Relaxed structures from a DFT study of Si3H8 adsorbed on Si-terminated TaSi2(10-12) precovered with 9.2 Cl per nm²

They can include metastable forms and reference structures, such as a clean host or a free molecule. Learned potentials proposed many of the starting structures, and made any amorphous part.

A slab (Cl14H8Si63Ta27), relaxed in rev-vdW-DF2 with the first 45 atoms held:
112
Lattice="14.3049 0 0 -4.6427 10.6756 0 0 0 27.5" pbc="T T F"
Si 10.787 1.638 6
Si 6.519 2.264 6.038
Si -0.298 5.197 6
Si 9.74 5.822 6.038
Si 2.923 8.755 6
Si -1.344 9.381 6.038
Si 13.721 0.529 6.488
Si 2.636 4.087 6.488
Si 5.857 7.646 6.488
Ta 8.317 0.564 6.88
Si 4.068 1.101 6.86
Ta 11.538 4.123 6.88
Si 7.289 4.66 6.86
Ta 0.454 7.681 6.88
Si 10.509 8.218 6.86
Ta 0.257 3.004 7.31
Ta 3.478 6.563 7.31
Ta 6.698 10.121 7.31
Ta 1.67 0.107 7.74
Ta 4.891 3.665 7.74
Ta 8.112 7.224 7.74
Si 9.069 3.049 7.759
Si -2.015 6.607 7.759
Si 1.205 10.166 7.759
Si 12.182 1.921 8.132
Si 1.098 5.48 8.132
Si 4.319 9.038 8.132
Si 6.761 2.045 8.581
Si 2.493 2.671 8.62
Si 9.981 5.604 8.581
Si 5.714 6.229 8.62
Si -1.103 9.162 8.581
Si 8.935 9.788 8.62
Si 9.695 0.936 9.069
Si -1.389 4.494 9.069
Si 1.831 8.053 9.069
Si 0.042 1.508 9.442
Si 3.263 5.067 9.442
Si 6.483 8.625 9.442
Ta 4.291 0.971 9.461
Ta 7.512 4.53 9.461
Ta 10.733 8.088 9.461
Ta 10.536 3.411 9.891
Ta -0.548 6.97 9.891
Ta 2.672 10.528 9.891
Ta 11.943 0.515 10.303
Si 5.054 3.438 10.305
Ta 0.854 4.067 10.296
Si 8.265 7.022 10.312
Ta 4.089 7.611 10.321
Si -2.781 10.573 10.338
Si 8.183 2.31 10.685
Si 11.35 5.879 10.68
Si 0.311 9.435 10.688
Si 2.705 2.437 11.121
Si 4.901 10.207 11.145
Si 1.7 6.648 11.208
Si 9.149 9.595 11.236
Si 12.803 3.067 11.333
Si 5.888 5.986 11.264
Si 5.71 1.339 11.695
Si 8.892 4.933 11.692
Si -2.219 8.504 11.768
Ta 6.732 8.56 11.935
Ta 0.363 1.413 12.024
Ta 3.489 4.892 11.986
Si -0.855 5.465 12.033
Si 10.348 1.996 12.146
Si 2.461 9.046 12.175
Ta 6.544 3.755 12.396
Ta 9.744 7.363 12.388
Ta 3.39 0.222 12.455
Ta 7.988 0.867 12.819
Ta 0.061 7.986 12.796
Si 11.92 0.371 12.946
Ta 11.106 4.48 12.85
Si 4.446 7.853 12.882
Si 4.16 2.662 13.19
Si 1.159 5.28 13.157
Si 7.373 6.351 13.251
Si -3.676 9.941 13.263
Si 8.763 3.256 13.606
Si -2.25 6.771 13.64
Si 1.773 3.025 13.674
Si 1.065 10.306 13.693
Si 5.242 9.933 13.811
Si 13.441 1.604 14.247
Cl 4.049 6.165 14.187
Cl 9.422 8.634 14.625
Cl 5.57 3.238 14.812
Cl 12.615 3.563 14.797
Cl -2.089 10.245 14.842
Cl 1.018 6.865 14.86
Cl 9.714 4.582 15.057
Cl 8.406 1.664 15.25
Cl 7.071 6.41 15.336
Cl -2.183 6.943 15.742
Cl 1.946 3.132 15.788
Cl 5.537 9.544 15.848
Cl 1.16 10.244 15.791
Cl 13.627 0.867 16.17
H 10.835 2.161 17.315
H 7.629 3.982 17.337
H 11.209 4.443 18.057
H 7.836 0.27 18.184
Si 10.529 3.153 18.39
Si 8.204 3.408 18.595
H 5.754 1.344 18.826
Si 7.231 1.322 19.053
H 11.083 2.639 19.679
H 7.898 4.362 19.707
H 7.492 0.963 20.48

A slab (Cl14H8Si63Ta27), relaxed in rev-vdW-DF2 with the first 45 atoms held:
112
Lattice="14.3049 0 0 -4.6427 10.6756 0 0 0 27.5" pbc="T T F"
Si 10.787 1.638 6
Si 6.519 2.264 6.038
Si -0.298 5.197 6
Si 9.74 5.822 6.038
Si 2.923 8.755 6
Si -1.344 9.381 6.038
Si 13.721 0.529 6.488
Si 2.636 4.087 6.488
Si 5.857 7.646 6.488
Ta 8.317 0.564 6.88
Si 4.068 1.101 6.86
Ta 11.538 4.123 6.88
Si 7.289 4.66 6.86
Ta 0.454 7.681 6.88
Si 10.509 8.218 6.86
Ta 0.257 3.004 7.31
Ta 3.478 6.563 7.31
Ta 6.698 10.121 7.31
Ta 1.67 0.107 7.74
Ta 4.891 3.665 7.74
Ta 8.112 7.224 7.74
Si 9.069 3.049 7.759
Si -2.015 6.607 7.759
Si 1.205 10.166 7.759
Si 12.182 1.921 8.132
Si 1.098 5.48 8.132
Si 4.319 9.038 8.132
Si 6.761 2.045 8.581
Si 2.493 2.671 8.62
Si 9.981 5.604 8.581
Si 5.714 6.229 8.62
Si -1.103 9.162 8.581
Si 8.935 9.788 8.62
Si 9.695 0.936 9.069
Si -1.389 4.494 9.069
Si 1.831 8.053 9.069
Si 0.042 1.508 9.442
Si 3.263 5.067 9.442
Si 6.483 8.625 9.442
Ta 4.291 0.971 9.461
Ta 7.512 4.53 9.461
Ta 10.733 8.088 9.461
Ta 10.536 3.411 9.891
Ta -0.548 6.97 9.891
Ta 2.672 10.528 9.891
Ta 11.94 0.497 10.277
Ta 0.871 4.084 10.323
Si 8.289 7.004 10.317
Ta 4.09 7.614 10.278
Si -2.813 10.614 10.336
Si 5.067 3.455 10.357
Si 8.183 2.306 10.703
Si 11.354 5.881 10.694
Si 0.329 9.436 10.693
Si 1.72 6.696 11.115
Si 5.952 5.966 11.193
Si 9.099 9.568 11.23
Si 12.763 3.043 11.272
Si 4.913 10.228 11.274
Si 2.631 2.489 11.36
Si 5.631 1.322 11.687
Si -2.172 8.531 11.708
Si 8.87 4.888 11.76
Ta 3.563 5.043 11.927
Ta 6.691 8.509 11.942
Ta 0.244 1.346 11.962
Si -0.788 5.421 12.026
Si 2.561 9.052 12.099
Si 10.386 1.869 12.179
Ta 9.783 7.315 12.429
Ta 3.333 0.214 12.509
Ta 6.548 3.725 12.569
Ta 7.868 0.949 12.826
Ta 0.145 7.927 12.774
Si 12.241 0.539 12.949
Ta 11.188 4.515 12.942
Si 4.38 7.582 12.856
Si 1.299 5.173 13.028
Si 7.375 6.394 13.13
Si 4.121 2.883 13.262
Si -3.855 9.856 13.293
Si -2.151 6.826 13.431
Si 9.04 3.161 13.716
Si 1.089 10.142 13.692
Cl 0.505 2.627 14.123
Si 2.41 7.065 14.053
Si 6.275 9.549 14.172
H 9.547 7.624 14.269
Cl 6.443 2.139 14.622
Cl 6.214 5.387 14.682
Si 12.788 3.461 14.762
H 10.939 4.672 14.783
Si 9.921 6.071 14.823
Cl 3.144 0.392 14.869
Cl 4.454 10.533 14.854
Cl -1.084 7.782 15.03
H 8.58 5.486 15.097
Cl 3.571 3.432 15.232
Cl -4.297 9.897 15.359
Cl 9.117 3.015 15.843
Cl 1.394 9.941 15.783
Cl 12.273 1.855 15.993
Cl 6.842 8.872 16.044
Cl 2.812 6.767 16.068
Cl -0.649 4.749 16.183
Si 10.403 6.708 17.062
H -2.646 7.487 17.248
H 9.24 7.601 17.365
H 11.241 3.802 18.216
H 8.904 4.386 18.633
Si 10.302 4.903 18.566
H 10.673 5.462 19.901

A slab (Cl14H8Si63Ta27), relaxed in rev-vdW-DF2 with the first 45 atoms held:
112
Lattice="14.3049 0 0 -4.6427 10.6756 0 0 0 27.5" pbc="T T F"
Si 10.787 1.638 6
Si 6.519 2.264 6.038
Si -0.298 5.197 6
Si 9.74 5.822 6.038
Si 2.923 8.755 6
Si -1.344 9.381 6.038
Si 13.721 0.529 6.488
Si 2.636 4.087 6.488
Si 5.857 7.646 6.488
Ta 8.317 0.564 6.88
Si 4.068 1.101 6.86
Ta 11.538 4.123 6.88
Si 7.289 4.66 6.86
Ta 0.454 7.681 6.88
Si 10.509 8.218 6.86
Ta 0.257 3.004 7.31
Ta 3.478 6.563 7.31
Ta 6.698 10.121 7.31
Ta 1.67 0.107 7.74
Ta 4.891 3.665 7.74
Ta 8.112 7.224 7.74
Si 9.069 3.049 7.759
Si -2.015 6.607 7.759
Si 1.205 10.166 7.759
Si 12.182 1.921 8.132
Si 1.098 5.48 8.132
Si 4.319 9.038 8.132
Si 6.761 2.045 8.581
Si 2.493 2.671 8.62
Si 9.981 5.604 8.581
Si 5.714 6.229 8.62
Si -1.103 9.162 8.581
Si 8.935 9.788 8.62
Si 9.695 0.936 9.069
Si -1.389 4.494 9.069
Si 1.831 8.053 9.069
Si 0.042 1.508 9.442
Si 3.263 5.067 9.442
Si 6.483 8.625 9.442
Ta 4.291 0.971 9.461
Ta 7.512 4.53 9.461
Ta 10.733 8.088 9.461
Ta 10.536 3.411 9.891
Ta -0.548 6.97 9.891
Ta 2.672 10.528 9.891
Ta 11.943 0.515 10.304
Si 5.054 3.438 10.304
Ta 0.854 4.067 10.296
Si 8.265 7.022 10.312
Ta 4.089 7.611 10.321
Si -2.781 10.573 10.338
Si 8.183 2.31 10.685
Si 11.35 5.879 10.68
Si 0.311 9.435 10.689
Si 2.705 2.437 11.119
Si 4.901 10.207 11.146
Si 1.7 6.648 11.208
Si 9.149 9.596 11.236
Si 12.802 3.066 11.333
Si 5.887 5.987 11.264
Si 5.711 1.338 11.694
Si 8.891 4.934 11.694
Si -2.219 8.505 11.768
Ta 6.732 8.561 11.936
Ta 0.364 1.414 12.022
Ta 3.487 4.892 11.985
Si -0.854 5.464 12.032
Si 10.347 1.996 12.148
Si 2.46 9.047 12.176
Ta 6.544 3.756 12.395
Ta 9.743 7.364 12.388
Ta 3.391 0.222 12.456
Ta 7.987 0.867 12.82
Ta 0.061 7.985 12.796
Si 11.918 0.371 12.95
Ta 11.106 4.479 12.851
Si 4.445 7.854 12.883
Si 4.163 2.662 13.186
Si 1.158 5.282 13.159
Si 7.373 6.351 13.252
Si -3.676 9.943 13.262
Si 8.761 3.254 13.61
Si -2.253 6.771 13.633
Si 1.775 3.028 13.668
Si 1.065 10.303 13.699
Si 5.24 9.933 13.813
Si 13.445 1.601 14.245
Cl 4.048 6.166 14.186
Cl 9.42 8.638 14.625
Cl 5.566 3.244 14.807
Cl 12.616 3.562 14.789
Cl -2.092 10.255 14.843
Cl 1.014 6.858 14.864
Cl 9.715 4.572 15.066
Cl 8.385 1.667 15.25
Cl 7.074 6.404 15.338
Cl -2.183 6.971 15.733
Cl 1.966 3.129 15.78
Cl 5.538 9.54 15.848
Cl 1.162 10.231 15.797
Cl 13.656 0.877 16.171
H 10.903 2.087 17.031
H -0.384 4.558 17.339
H 10.36 5.569 17.999
Si 10.545 2.428 18.439
H 9.078 2.211 18.62
Si -0.87 5.014 18.674
H -0.534 6.461 18.835
Si 11.126 4.653 18.904
H 11.286 1.505 19.351
H -0.15 4.235 19.727
H 10.73 4.977 20.311

A slab (Cl14H8Si63Ta27), relaxed in rev-vdW-DF2 with the first 45 atoms held:
112
Lattice="14.3049 0 0 -4.6427 10.6756 0 0 0 27.5" pbc="T T F"
Si 10.787 1.638 6
Si 6.519 2.264 6.038
Si -0.298 5.197 6
Si 9.74 5.822 6.038
Si 2.923 8.755 6
Si -1.344 9.381 6.038
Si 13.721 0.529 6.488
Si 2.636 4.087 6.488
Si 5.857 7.646 6.488
Ta 8.317 0.564 6.88
Si 4.068 1.101 6.86
Ta 11.538 4.123 6.88
Si 7.289 4.66 6.86
Ta 0.454 7.681 6.88
Si 10.509 8.218 6.86
Ta 0.257 3.004 7.31
Ta 3.478 6.563 7.31
Ta 6.698 10.121 7.31
Ta 1.67 0.107 7.74
Ta 4.891 3.665 7.74
Ta 8.112 7.224 7.74
Si 9.069 3.049 7.759
Si -2.015 6.607 7.759
Si 1.205 10.166 7.759
Si 12.182 1.921 8.132
Si 1.098 5.48 8.132
Si 4.319 9.038 8.132
Si 6.761 2.045 8.581
Si 2.493 2.671 8.62
Si 9.981 5.604 8.581
Si 5.714 6.229 8.62
Si -1.103 9.162 8.581
Si 8.935 9.788 8.62
Si 9.695 0.936 9.069
Si -1.389 4.494 9.069
Si 1.831 8.053 9.069
Si 0.042 1.508 9.442
Si 3.263 5.067 9.442
Si 6.483 8.625 9.442
Ta 4.291 0.971 9.461
Ta 7.512 4.53 9.461
Ta 10.733 8.088 9.461
Ta 10.536 3.411 9.891
Ta -0.548 6.97 9.891
Ta 2.672 10.528 9.891
Ta 11.941 0.497 10.277
Ta 0.871 4.084 10.323
Si 8.289 7.004 10.316
Ta 4.09 7.614 10.278
Si -2.813 10.613 10.336
Si 5.067 3.455 10.357
Si 8.184 2.306 10.704
Si 11.353 5.881 10.694
Si 0.329 9.436 10.693
Si 1.72 6.697 11.115
Si 5.952 5.966 11.192
Si 9.099 9.568 11.229
Si 12.763 3.043 11.271
Si 4.913 10.228 11.275
Si 2.631 2.489 11.36
Si 5.631 1.321 11.689
Si -2.172 8.53 11.708
Si 8.871 4.888 11.76
Ta 3.563 5.043 11.927
Ta 6.691 8.508 11.942
Ta 0.244 1.345 11.962
Si -0.789 5.422 12.027
Si 2.561 9.054 12.099
Si 10.386 1.869 12.18
Ta 9.782 7.315 12.427
Ta 3.333 0.213 12.51
Ta 6.547 3.726 12.571
Ta 7.868 0.949 12.826
Ta 0.145 7.927 12.775
Si 12.241 0.54 12.948
Ta 11.189 4.515 12.942
Si 4.377 7.582 12.855
Si 1.299 5.173 13.027
Si 7.375 6.391 13.129
Si 4.121 2.882 13.263
Si -3.855 9.854 13.293
Si -2.153 6.826 13.432
Si 9.039 3.161 13.718
Si 1.09 10.142 13.696
Cl 0.508 2.626 14.122
Si 2.409 7.065 14.056
Si 6.276 9.549 14.171
H 9.543 7.616 14.268
Cl 6.444 2.14 14.621
Cl 6.207 5.391 14.682
Si 12.789 3.462 14.761
H 10.939 4.666 14.782
Si 9.917 6.065 14.818
Cl 3.142 0.392 14.87
Cl 4.455 10.532 14.855
Cl -1.083 7.783 15.032
H 8.574 5.475 15.074
Cl 3.571 3.431 15.233
Cl -4.297 9.892 15.359
Cl 9.118 3.014 15.846
Cl 1.395 9.943 15.787
Cl 12.275 1.855 15.992
Cl 6.843 8.871 16.043
Cl 2.811 6.766 16.07
Cl -0.647 4.75 16.182
Si 10.392 6.7 17.06
H -2.668 7.502 17.233
H 9.219 7.576 17.371
H 11.268 3.794 18.186
Si 10.337 4.892 18.562
H 8.943 4.373 18.662
H 10.741 5.449 19.889

A slab (Cl14H8Si63Ta27), relaxed in rev-vdW-DF2 with the first 45 atoms held:
112
Lattice="14.3049 0 0 -4.6427 10.6756 0 0 0 27.5" pbc="T T F"
Si 10.787 1.638 6
Si 6.519 2.264 6.038
Si -0.298 5.197 6
Si 9.74 5.822 6.038
Si 2.923 8.755 6
Si -1.344 9.381 6.038
Si 13.721 0.529 6.488
Si 2.636 4.087 6.488
Si 5.857 7.646 6.488
Ta 8.317 0.564 6.88
Si 4.068 1.101 6.86
Ta 11.538 4.123 6.88
Si 7.289 4.66 6.86
Ta 0.454 7.681 6.88
Si 10.509 8.218 6.86
Ta 0.257 3.004 7.31
Ta 3.478 6.563 7.31
Ta 6.698 10.121 7.31
Ta 1.67 0.107 7.74
Ta 4.891 3.665 7.74
Ta 8.112 7.224 7.74
Si 9.069 3.049 7.759
Si -2.015 6.607 7.759
Si 1.205 10.166 7.759
Si 12.182 1.921 8.132
Si 1.098 5.48 8.132
Si 4.319 9.038 8.132
Si 6.761 2.045 8.581
Si 2.493 2.671 8.62
Si 9.981 5.604 8.581
Si 5.714 6.229 8.62
Si -1.103 9.162 8.581
Si 8.935 9.788 8.62
Si 9.695 0.936 9.069
Si -1.389 4.494 9.069
Si 1.831 8.053 9.069
Si 0.042 1.508 9.442
Si 3.263 5.067 9.442
Si 6.483 8.625 9.442
Ta 4.291 0.971 9.461
Ta 7.512 4.53 9.461
Ta 10.733 8.088 9.461
Ta 10.536 3.411 9.891
Ta -0.548 6.97 9.891
Ta 2.672 10.528 9.891
Ta 11.943 0.515 10.304
Si 5.054 3.437 10.305
Ta 0.853 4.064 10.294
Si 8.265 7.021 10.313
Ta 4.09 7.61 10.322
Si -2.778 10.573 10.34
Si 8.183 2.31 10.685
Si 11.349 5.879 10.681
Si 0.312 9.435 10.688
Si 2.708 2.435 11.12
Si 4.9 10.209 11.148
Si 1.704 6.651 11.201
Si 9.149 9.596 11.238
Si 12.801 3.066 11.334
Si 5.888 5.986 11.264
Si 5.711 1.34 11.69
Si 8.892 4.933 11.697
Si -2.22 8.505 11.771
Ta 6.731 8.561 11.935
Ta 0.363 1.414 12.023
Ta 3.488 4.891 11.988
Si -0.857 5.466 12.032
Si 10.347 1.996 12.149
Si 2.463 9.042 12.171
Ta 6.545 3.755 12.397
Ta 9.744 7.363 12.388
Ta 3.394 0.22 12.465
Ta 7.985 0.871 12.822
Ta 0.059 7.983 12.79
Si 11.92 0.369 12.947
Ta 11.106 4.48 12.854
Si 4.447 7.853 12.885
Si 1.164 5.301 13.146
Si 4.162 2.661 13.196
Si 7.375 6.352 13.253
Si -3.674 9.944 13.263
Si 8.763 3.256 13.614
Si -2.25 6.771 13.641
Si 1.773 3.03 13.655
Si 1.077 10.289 13.691
Si 5.239 9.933 13.812
Si 13.442 1.602 14.247
Cl 4.053 6.163 14.188
Cl 9.432 8.638 14.628
Cl 5.577 3.248 14.81
Cl 12.618 3.564 14.796
Cl 1.015 6.83 14.857
Cl -2.083 10.262 14.854
Cl 9.717 4.569 15.071
Cl 8.395 1.666 15.261
Cl 7.077 6.407 15.339
Cl -2.177 6.961 15.741
Cl 1.868 3.205 15.768
Cl 5.537 9.539 15.847
Cl 1.253 10.123 15.779
Cl 13.625 0.868 16.172
H 4.148 1.749 16.947
H -0.67 8.902 18.11
H -2.828 10.008 18.16
Si 4.24 1.398 18.395
H 7.217 0.214 18.52
H 7.177 2.638 18.509
Si -1.452 10.004 18.746
Si 6.498 1.416 19.04
H 3.505 2.456 19.162
H -1.561 9.725 20.21
H 6.606 1.423 20.53
